Relaxed crystal structures

TiTaBi2 (P4/nmm), relaxed in r2SCAN+rVV10:
{"group": "P4/nmm", "origin": 2, "cell": {"a": 4.131, "c": 11.456}, "sites": [["Ti", "2c", 0.25, 0.25, 0.1827], ["Ta", "2a", 0.75, 0.25, 0], ["Bi", "2c", 0.25, 0.25, 0.445], ["Bi", "2c", 0.25, 0.25, 0.7991]]}

TiTaBi2 (P21/m), relaxed in r2SCAN+rVV10:
{"group": "P2_1/m", "cell": {"a": 7.019, "b": 3.727, "c": 6.952, "beta": 89.35}, "sites": [["Ta", "2e", 0.0025, 0.25, 0.1614], ["Ti", "2e", 0.5097, 0.25, 0.3241], ["Bi", "2e", 0.1916, 0.25, 0.5702], ["Bi", "2e", 0.6851, 0.25, 0.9177]]}

TiBi2 (I4/mcm), relaxed in r2SCAN+rVV10:
{"group": "I4/mcm", "cell": {"a": 6.998, "c": 5.887}, "sites": [["Ti", "4a", 0, 0, 0.25], ["Bi", "8h", 0.1571, 0.6571, 0]]}

TiTaBi2 (P4bm), relaxed in r2SCAN+rVV10:
{"group": "P4bm", "cell": {"a": 6.951, "c": 33.758}, "sites": [["Ta", "2a", 0, 0, 0], ["Ta", "2b", 0.5, 0, 0.0004], ["Ta", "4c", 0.2497, 0.7497, 0.0461], ["Ta", "4c", 0.2496, 0.7496, 0.9537], ["Ti", "2a", 0, 0, 0.0916], ["Ta", "2b", 0.5, 0, 0.0878], ["Ta", "2a", 0, 0, 0.91], ["Ta", "2b", 0.5, 0, 0.912], ["Bi", "4c", 0.2454, 0.7454, 0.139], ["Bi", "4c", 0.3453, 0.8453, 0.2363], ["Bi", "4c", 0.1568, 0.6568, 0.3237], ["Bi", "4c", 0.3429, 0.8429, 0.4114], ["Bi", "4c", 0.1565, 0.6565, 0.499], ["Bi", "4c", 0.3431, 0.8431, 0.5867], ["Bi", "4c", 0.1561, 0.6561, 0.6742], ["Bi", "4c", 0.3444, 0.8444, 0.7619], ["Bi", "4c", 0.2454, 0.7454, 0.8602], ["Ti", "2a", 0, 0, 0.1912], ["Ti", "2a", 0, 0, 0.2803], ["Ti", "2a", 0, 0, 0.3676], ["Ti", "2a", 0, 0, 0.4555], ["Ti", "2a", 0, 0, 0.5431], ["Ti", "2a", 0, 0, 0.6306], ["Ti", "2a", 0, 0, 0.7171], ["Ti", "2a", 0, 0, 0.806]]}

TiTaBi2 (Cm), relaxed in r2SCAN+rVV10:
{"group": "Cm", "cell": {"a": 5.823, "b": 9.726, "c": 63.143, "beta": 89.9}, "sites": [["Ta", "2a", -0.0014, 0, 0.0006], ["Ta", "2a", 0.5, 0, 0], ["Ta", "4b", 0.1655, 0.2508, 0.0207], ["Ta", "2a", 0.3323, 0, 0.0406], ["Ta", "2a", 0.8277, 0, 0.0417], ["Ta", "4b", 0.4909, 0.2457, 0.0628], ["Ta", "2a", 0.1608, 0, 0.0797], ["Ta", "2a", 0.6446, 0, 0.0823], ["Ti", "4b", 0.796, 0.2571, 0.1034], ["Ta", "4b", 0.8332, 0.2492, 0.9797], ["Ta", "2a", 0.6707, 0, 0.9587], ["Ta", "2a", 0.1667, 0, 0.9598], ["Ta", "4b", 0.5058, 0.2525, 0.938], ["Ta", "2a", 0.3345, 0, 0.9203], ["Ta", "2a", 0.8464, 0, 0.9172], ["Ta", "4b", 0.1872, 0.2426, 0.897], ["Ti", "4b", 0.2576, 0.2518, 0.1844], ["Ti", "4b", 0.2493, 0.2497, 0.2637], ["Ti", "4b", 0.2468, 0.25, 0.3425], ["Ti", "4b", 0.2453, 0.25, 0.4213], ["Ti", "4b", 0.2438, 0.25, 0.5001], ["Ti", "4b", 0.2422, 0.25, 0.5789], ["Ti", "4b", 0.2409, 0.2501, 0.6577], ["Ti", "4b", 0.238, 0.2496, 0.7365], ["Ti", "4b", 0.2277, 0.2521, 0.8159], ["Bi", "2a", 0.9925, 0, 0.1211], ["Bi", "4b", 0.0147, 0.3413, 0.1451], ["Bi", "2a", 0.0175, 0, 0.1711], ["Bi", "2a", 0.5044, 0, 0.1992], ["Bi", "4b", 0.5022, 0.3422, 0.2244], ["Bi", "2a", 0.5014, 0, 0.2488], ["Bi", "2a", -0.0019, 0, 0.2784], ["Bi", "4b", -0.0024, 0.3427, 0.3031], ["Bi", "2a", -0.0027, 0, 0.3277], ["Bi", "2a", 0.4964, 0, 0.3572], ["Bi", "4b", 0.4961, 0.3427, 0.3819], ["Bi", "2a", 0.4957, 0, 0.4065], ["Bi", "2a", -0.0049, 0, 0.4361], ["Bi", "4b", -0.0054, 0.3427, 0.4607], ["Bi", "2a", -0.0059, 0, 0.4853], ["Bi", "2a", 0.4935, 0, 0.5149], ["Bi", "4b", 0.493, 0.3427, 0.5395], ["Bi", "2a", 0.4925, 0, 0.5641], ["Bi", "2a", -0.0081, 0, 0.5936], ["Bi", "4b", -0.0084, 0.3427, 0.6182], ["Bi", "2a", -0.0087, 0, 0.6429], ["Bi", "2a", 0.4902, 0, 0.6724], ["Bi", "4b", 0.49, 0.3427, 0.697], ["Bi", "2a", 0.4897, 0, 0.7218], ["Bi", "2a", -0.0149, 0, 0.7513], ["Bi", "4b", -0.0153, 0.342, 0.7759], ["Bi", "2a", -0.0179, 0, 0.801], ["Bi", "2a", 0.4655, 0, 0.8289], ["Bi", "4b", 0.4705, 0.3418, 0.8555], ["Bi", "2a", 0.4934, 0, 0.8786]]}

TiTaBi2 (C2/m), relaxed in r2SCAN+rVV10:
{"group": "C2/m", "cell": {"a": 9.86, "b": 5.969, "c": 61.157, "beta": 92.32}, "sites": [["Ta", "4i", 0.1304, 0, 0.0203], ["Ta", "4i", 0.6298, 0, 0.0199], ["Ta", "8j", 0.38, 0.2506, 0.0197], ["Ta", "4i", 0.8833, 0, 0.0594], ["Ta", "4i", 0.3965, 0, 0.0594], ["Ta", "8j", 0.14, 0.2463, 0.0599], ["Ta", "8j", 0.3991, 0.25, 0.0986], ["Ti", "4i", 0.6492, 0, 0.099], ["Ti", "8j", 0.4193, 0.25, 0.1787], ["Ti", "8j", 0.4394, 0.25, 0.259], ["Ti", "8j", 0.4596, 0.25, 0.3394], ["Ti", "8j", 0.4798, 0.25, 0.4197], ["Ti", "4h", 0, 0.25, 0.5], ["Bi", "4i", 0.151, 0, 0.1065], ["Bi", "4i", 0.4987, 0, 0.1391], ["Bi", "4i", 0.8198, 0, 0.1391], ["Bi", "4i", 0.1653, 0, 0.1629], ["Bi", "4i", 0.673, 0, 0.1936], ["Bi", "4i", 0.0229, 0, 0.2188], ["Bi", "4i", 0.3357, 0, 0.2188], ["Bi", "4i", 0.6857, 0, 0.2441], ["Bi", "4i", 0.1932, 0, 0.2738], ["Bi", "4i", 0.5429, 0, 0.2992], ["Bi", "4i", 0.8562, 0, 0.2992], ["Bi", "4i", 0.2059, 0, 0.3243], ["Bi", "4i", 0.7134, 0, 0.3543], ["Bi", "4i", 0.0631, 0, 0.3795], ["Bi", "4i", 0.3763, 0, 0.3795], ["Bi", "4i", 0.726, 0, 0.4047], ["Bi", "4i", 0.2336, 0, 0.4346], ["Bi", "4i", 0.5834, 0, 0.4598], ["Bi", "4i", 0.8964, 0, 0.4598], ["Bi", "4i", 0.2462, 0, 0.485]]}

TiTaBi2 (C2/m), relaxed in r2SCAN+rVV10:
{"group": "C2/m", "cell": {"a": 9.777, "b": 5.728, "c": 63.58, "beta": 91.35}, "sites": [["Ta", "4i", 0.3322, 0, -0.0001], ["Ta", "4i", 0.0063, 0, 0.02], ["Ta", "4i", 0.5108, 0, 0.038], ["Ta", "8j", 0.2578, 0.2529, 0.0384], ["Ta", "4i", 0.0127, 0, 0.0631], ["Ta", "4i", 0.3488, 0, 0.0718], ["Ta", "4i", 0.6819, 0, 0.0757], ["Ta", "8j", 0.4406, 0.2544, 0.1049], ["Ti", "4i", 0.1864, 0, 0.1055], ["Ti", "8j", 0.4517, 0.2497, 0.1844], ["Ti", "8j", 0.4638, 0.25, 0.2639], ["Ti", "8j", 0.4759, 0.25, 0.3426], ["Ti", "8j", 0.488, 0.25, 0.4213], ["Ti", "4h", 0, 0.25, 0.5], ["Bi", "4i", 0.692, 0, 0.1213], ["Bi", "4i", 0.0355, 0, 0.1454], ["Bi", "4i", 0.3588, 0, 0.145], ["Bi", "4i", 0.6998, 0, 0.171], ["Bi", "4i", 0.2038, 0, 0.1997], ["Bi", "4i", 0.5496, 0, 0.2244], ["Bi", "4i", 0.866, 0, 0.2245], ["Bi", "4i", 0.2116, 0, 0.2491], ["Bi", "4i", 0.7161, 0, 0.2785], ["Bi", "4i", 0.0625, 0, 0.3033], ["Bi", "4i", 0.3773, 0, 0.3033], ["Bi", "4i", 0.7236, 0, 0.3279], ["Bi", "4i", 0.2281, 0, 0.3573], ["Bi", "4i", 0.5746, 0, 0.382], ["Bi", "4i", 0.8893, 0, 0.382], ["Bi", "4i", 0.2357, 0, 0.4066], ["Bi", "4i", 0.7402, 0, 0.436], ["Bi", "4i", 0.0866, 0, 0.4607], ["Bi", "4i", 0.4013, 0, 0.4607], ["Bi", "4i", 0.7477, 0, 0.4853]]}

TiTaBi2 (C2/m), relaxed in r2SCAN+rVV10:
{"group": "C2/m", "cell": {"a": 10.319, "b": 5.743, "c": 12.228, "beta": 96.76}, "sites": [["Ta", "8j", 0.4453, 0.2486, 0.0967], ["Ti", "4i", 0.6923, 0, 0.0997], ["Ti", "4h", 0, 0.2496, 0.5], ["Bi", "4i", 0.1979, 0, 0.1232], ["Bi", "4i", 0.5599, 0, 0.3], ["Bi", "4i", 0.8825, 0, 0.2985], ["Bi", "4i", 0.2401, 0, 0.4232]]}

TiTaBi2 (Cm), relaxed in r2SCAN+rVV10:
{"group": "Cm", "cell": {"a": 9.838, "b": 5.989, "c": 61.114, "beta": 92.33}, "sites": [["Ta", "2a", 0.1304, 0, 0.0203], ["Ta", "2a", 0.6302, 0, 0.0199], ["Ta", "4b", 0.3802, 0.2504, 0.02], ["Ta", "2a", 0.8827, 0, 0.0598], ["Ta", "2a", 0.3975, 0, 0.0598], ["Ta", "4b", 0.1401, 0.2472, 0.06], ["Ti", "4b", 0.3982, 0.2497, 0.0984], ["Ta", "2a", 0.6485, 0, 0.0985], ["Ta", "2a", 0.8699, 0, 0.9802], ["Ta", "2a", 0.3704, 0, 0.9804], ["Ta", "4b", 0.6202, 0.2507, 0.9805], ["Ta", "2a", 0.1177, 0, 0.9409], ["Ta", "2a", 0.6032, 0, 0.941], ["Ta", "4b", 0.8604, 0.244, 0.9402], ["Ta", "4b", 0.6013, 0.2499, 0.9015], ["Ta", "2a", 0.3512, 0, 0.9015], ["Ti", "4b", 0.4187, 0.25, 0.1783], ["Ti", "4b", 0.4391, 0.25, 0.2587], ["Ti", "4b", 0.4594, 0.25, 0.3391], ["Ti", "4b", 0.4797, 0.25, 0.4194], ["Ti", "4b", 0.5, 0.25, 0.4998], ["Ti", "4b", 0.5202, 0.25, 0.5801], ["Ti", "4b", 0.5404, 0.25, 0.6604], ["Ti", "4b", 0.5607, 0.25, 0.7408], ["Ti", "4b", 0.5808, 0.25, 0.8211], ["Bi", "2a", 0.1497, 0, 0.1053], ["Bi", "2a", 0.4956, 0, 0.1388], ["Bi", "2a", 0.8217, 0, 0.1388], ["Bi", "2a", 0.1647, 0, 0.1628], ["Bi", "2a", 0.6725, 0, 0.1932], ["Bi", "2a", 0.0223, 0, 0.2185], ["Bi", "2a", 0.3354, 0, 0.2185], ["Bi", "2a", 0.6853, 0, 0.2437], ["Bi", "2a", 0.1928, 0, 0.2735], ["Bi", "2a", 0.5427, 0, 0.2989], ["Bi", "2a", 0.8559, 0, 0.2989], ["Bi", "2a", 0.2056, 0, 0.324], ["Bi", "2a", 0.7132, 0, 0.354], ["Bi", "2a", 0.063, 0, 0.3793], ["Bi", "2a", 0.3762, 0, 0.3793], ["Bi", "2a", 0.726, 0, 0.4044], ["Bi", "2a", 0.2335, 0, 0.4344], ["Bi", "2a", 0.5833, 0, 0.4596], ["Bi", "2a", 0.8964, 0, 0.4596], ["Bi", "2a", 0.2462, 0, 0.4848], ["Bi", "2a", 0.8492, 0, 0.8929], ["Bi", "2a", 0.5034, 0, 0.8607], ["Bi", "2a", 0.1783, 0, 0.8608], ["Bi", "2a", 0.8348, 0, 0.837], ["Bi", "2a", 0.3271, 0, 0.8061], ["Bi", "2a", 0.9772, 0, 0.781], ["Bi", "2a", 0.6644, 0, 0.781], ["Bi", "2a", 0.3144, 0, 0.7557], ["Bi", "2a", 0.807, 0, 0.726], ["Bi", "2a", 0.4572, 0, 0.7006], ["Bi", "2a", 0.1439, 0, 0.7006], ["Bi", "2a", 0.7942, 0, 0.6755], ["Bi", "2a", 0.2867, 0, 0.6455], ["Bi", "2a", 0.9369, 0, 0.6203], ["Bi", "2a", 0.6237, 0, 0.6203], ["Bi", "2a", 0.274, 0, 0.5951], ["Bi", "2a", 0.7664, 0, 0.5651], ["Bi", "2a", 0.4167, 0, 0.5399], ["Bi", "2a", 0.1035, 0, 0.5399], ["Bi", "2a", 0.7538, 0, 0.5147]]}

TiTaBi2 (P-1), relaxed in r2SCAN+rVV10:
{"group": "P-1", "cell": {"a": 5.765, "b": 5.989, "c": 61.104, "alpha": 89.99, "beta": 91.99, "gamma": 121.43}, "sites": [["Ta", "2i", 0.2605, 0.1303, 0.0201], ["Ta", "2i", 0.2598, 0.6299, 0.0198], ["Ta", "2i", 0.7599, 0.6304, 0.0197], ["Ta", "2i", 0.76, 0.1294, 0.0199], ["Ta", "2i", 0.7652, 0.8797, 0.0595], ["Ta", "2i", 0.7942, 0.3997, 0.0595], ["Ta", "2i", 0.2768, 0.3838, 0.0599], ["Ta", "2i", 0.2825, 0.8954, 0.0599], ["Ti", "2i", 0.7978, 0.6485, 0.0986], ["Ta", "2i", 0.7977, 0.1486, 0.0983], ["Ta", "2i", 0.2979, 0.6485, 0.0985], ["Ti", "2i", 0.8383, 0.6689, 0.1785], ["Ti", "2i", 0.8385, 0.1691, 0.1786], ["Ti", "2i", 0.8789, 0.6894, 0.259], ["Ti", "2i", 0.8788, 0.1894, 0.2589], ["Ti", "2i", 0.9192, 0.7097, 0.3393], ["Ti", "2i", 0.9193, 0.2097, 0.3394], ["Ti", "2i", 0.9596, 0.7299, 0.4197], ["Ti", "2i", 0.9596, 0.2299, 0.4196], ["Ti", "2i", 0, 0.25, 0.5], ["Bi", "2i", 0.3016, 0.1504, 0.1062], ["Bi", "2i", 0.9928, 0.496, 0.139], ["Bi", "2i", 0.6442, 0.8219, 0.139], ["Bi", "2i", 0.3305, 0.1649, 0.1629], ["Bi", "2i", 0.3459, 0.6729, 0.1935], ["Bi", "2i", 0.0457, 0.0224, 0.2187], ["Bi", "2i", 0.6715, 0.3361, 0.2187], ["Bi", "2i", 0.3713, 0.6856, 0.244], ["Bi", "2i", 0.3863, 0.1932, 0.2738], ["Bi", "2i", 0.0858, 0.5428, 0.2992], ["Bi", "2i", 0.7123, 0.8564, 0.2992], ["Bi", "2i", 0.4117, 0.2059, 0.3243], ["Bi", "2i", 0.4268, 0.7135, 0.3542], ["Bi", "2i", 0.1262, 0.063, 0.3795], ["Bi", "2i", 0.7527, 0.3766, 0.3795], ["Bi", "2i", 0.4521, 0.7261, 0.4047], ["Bi", "2i", 0.4671, 0.2336, 0.4346], ["Bi", "2i", 0.1667, 0.5832, 0.4598], ["Bi", "2i", 0.793, 0.8967, 0.4598], ["Bi", "2i", 0.4925, 0.2463, 0.485]]}

TiTaBi2 (Cmce), relaxed in r2SCAN+rVV10:
{"group": "Cmce", "cell": {"a": 4.847, "b": 67.496, "c": 4.882}, "sites": [["Ti", "8f", 0, 0.1401, 0], ["Ti", "8f", 0, 0.2397, 0.5], ["Ta", "8f", 0, 0.0975, 0.0001], ["Ta", "8f", 0, 0.1186, 0.5], ["Bi", "8f", 0, 0.0221, 0.0468], ["Bi", "8f", 0, 0.0702, 0.5005], ["Bi", "8f", 0, 0.1661, 0.5], ["Bi", "8f", 0, 0.2154, 0]]}
